Relaxed surfaces of AsSbGa2 (P-4m2)

Miller indices refer to the conventional cell with roughly a = 4.2 Å, c = 5.9 Å. A slab's termination, or an adsorbate's site, needn't be the most stable one. Unless it was free, the lattice is the bulk crystal's, which may come from another functional.

A (100) slab (4 As, 8 Ga and 4 Sb atoms), relaxed in r2SCAN+rVV10 with the first 8 atoms held:
16
Lattice="4.157 0 0 0 5.8794 0 0 0 28.8295" pbc="T T F"
As 0 0 11.297
Ga 2.078 1.368 11.297
Sb 2.078 2.94 13.375
Ga 0 4.511 13.375
As 0 0 15.454
Ga 2.078 1.368 15.454
Sb 2.078 2.94 17.532
Ga 0 4.511 17.532
As 0 5.653 7
Ga 2.078 0.964 7.533
Sb 2.078 2.961 9.194
Ga 0 4.538 9.206
As 0 0.051 19.556
Ga 2.078 1.442 19.723
Ga 0 4.078 21.125
Sb 2.078 2.803 22.022

A (112) slab (7 As, 14 Ga and 7 Sb atoms), relaxed in r2SCAN+rVV10:
28
Lattice="5.8789 0 0 0 8.3144 0 0 0 26.8949" pbc="T T F"
Sb 3.077 2.14 6.833
As 3.011 6.131 7.092
Ga 1.938 8.237 7.64
Ga 1.703 4.18 7.732
Ga 4.251 2.149 9.232
Ga 4.34 6.141 9.18
Sb 5.786 0.013 9.262
As 5.763 4.12 9.347
As 2.857 2.059 11.325
Ga 1.411 4.078 11.324
Ga 1.368 0.066 11.444
Sb 2.88 6.245 11.368
Ga 4.316 2.002 13.345
As 5.786 0.001 13.447
Sb 5.79 4.158 13.447
Ga 4.316 6.314 13.55
Sb 2.88 2.071 15.527
Ga 1.368 8.25 15.451
Ga 1.411 4.238 15.57
As 2.857 6.257 15.57
As 5.763 4.196 17.548
Sb 5.786 8.303 17.633
Ga 4.34 2.175 17.715
Ga 4.251 6.167 17.663
Ga 1.703 4.136 19.163
Ga 1.938 0.079 19.255
As 3.011 2.185 19.803
Sb 3.077 6.175 20.062

A (113) slab (14 As, 28 Ga and 14 Sb atoms), relaxed in r2SCAN+rVV10:
56
Lattice="5.8789 0 0 0 21.1972 0 0 0 25.6943" pbc="T T F"
Sb 5.219 19.837 7.317
As 3.3 13.597 7.727
As 5.796 3.065 7.788
Ga 4.488 1.036 8.204
Sb 5.78 7.554 8.401
Ga 2.357 11.404 8.52
Ga 2.246 15.596 8.577
Ga 4.737 5.126 8.676
Sb 3.154 18.205 8.693
Ga 4.065 9.514 9.201
Ga 1.192 19.945 9.28
As 0.073 11.26 9.553
As 2.624 0.751 9.715
Ga 4.689 13.369 9.77
Ga 1.261 2.819 9.857
Sb 0.16 15.619 10.239
Sb 2.695 4.973 10.3
Ga 1.123 7.102 10.754
Ga 4.454 17.661 10.928
As 2.76 8.916 11.266
As 5.875 19.587 11.395
Ga 4.282 0.332 11.596
Ga 1.376 10.918 11.625
Sb 3.01 13.027 11.868
Sb 5.693 2.489 12
Ga 1.554 15.126 12.413
Ga 4.179 4.612 12.477
As 5.701 6.523 12.847
As 2.987 17.122 12.847
Ga 4.179 8.434 13.217
Ga 1.554 19.117 13.282
Sb 5.693 10.557 13.695
Sb 3.01 0.019 13.826
Ga 1.376 2.128 14.069
Ga 4.282 12.715 14.098
As 5.875 14.656 14.3
As 2.76 4.13 14.428
Ga 4.454 16.583 14.766
Ga 1.123 5.945 14.94
Sb 2.695 8.073 15.394
Sb 0.16 18.624 15.455
Ga 1.261 10.228 15.838
Ga 4.689 20.874 15.924
As 2.624 12.296 15.979
As 0.073 1.786 16.142
Ga 1.192 14.298 16.414
Ga 4.065 3.532 16.494
Ga 4.737 7.92 17.018
Sb 3.154 16.038 17.001
Ga 2.246 18.647 17.117
Ga 2.357 1.642 17.174
Sb 5.78 5.492 17.294
Ga 4.488 12.01 17.49
As 5.796 9.981 17.906
As 3.3 20.646 17.967
Sb 5.219 14.406 18.378

A (210) slab (14 As, 28 Ga and 14 Sb atoms), relaxed in r2SCAN+rVV10:
56
Lattice="9.2953 0 0 0 11.7589 0 0 0 27.2934" pbc="T T F"
As 0.454 11.301 7.275
Sb 2.6 3.028 7.691
Sb 2.348 9.388 7.659
Ga 4.958 2.068 8.031
Ga 7.799 10.655 8.514
Ga 6.507 3.9 8.577
As 5.397 5.997 8.846
Ga 1.171 1.229 8.96
As 5.639 11.707 9.067
Ga 1.256 7.77 9.393
Ga 3.607 4.498 9.718
Sb 8.519 2.851 9.84
Ga 3.616 10.325 9.836
Sb 8.214 8.637 10.053
Ga 6.607 1.357 10.927
As 1.869 5.902 10.859
Ga 6.338 6.963 10.865
As 1.912 11.746 10.955
Sb 4.627 2.938 11.7
Ga 9.272 4.506 11.723
Sb 4.635 8.764 11.713
Ga 0.007 10.371 11.801
As 7.403 5.788 12.73
Ga 2.781 7.252 12.743
Ga 2.856 1.347 12.765
As 7.444 11.712 12.762
Sb 0.954 2.935 13.6
Ga 5.589 10.289 13.632
Ga 5.566 4.409 13.661
Sb 0.905 8.814 13.694
As 3.711 5.833 14.531
Ga 8.299 7.226 14.528
Ga 8.373 1.373 14.55
As 3.751 11.667 14.563
Ga 1.852 4.492 15.493
Sb 6.52 2.885 15.581
Sb 6.528 8.817 15.594
Ga 1.883 10.386 15.571
As 9.243 5.866 16.338
As 9.285 0.023 16.435
Ga 4.817 1.083 16.429
Ga 4.547 7.236 16.366
Sb 2.94 2.758 17.24
Ga 7.539 4.446 17.457
Sb 2.635 8.731 17.453
Ga 7.548 10.377 17.575
Ga 0.603 1.891 17.901
As 5.515 5.827 18.226
Ga 0.688 7.109 18.333
As 5.758 0.118 18.447
Ga 4.648 9.78 18.716
Ga 3.355 4.775 18.78
Ga 6.197 7.948 19.262
Sb 8.807 3.508 19.634
Sb 8.555 8.908 19.602
As 1.405 5.421 20.018
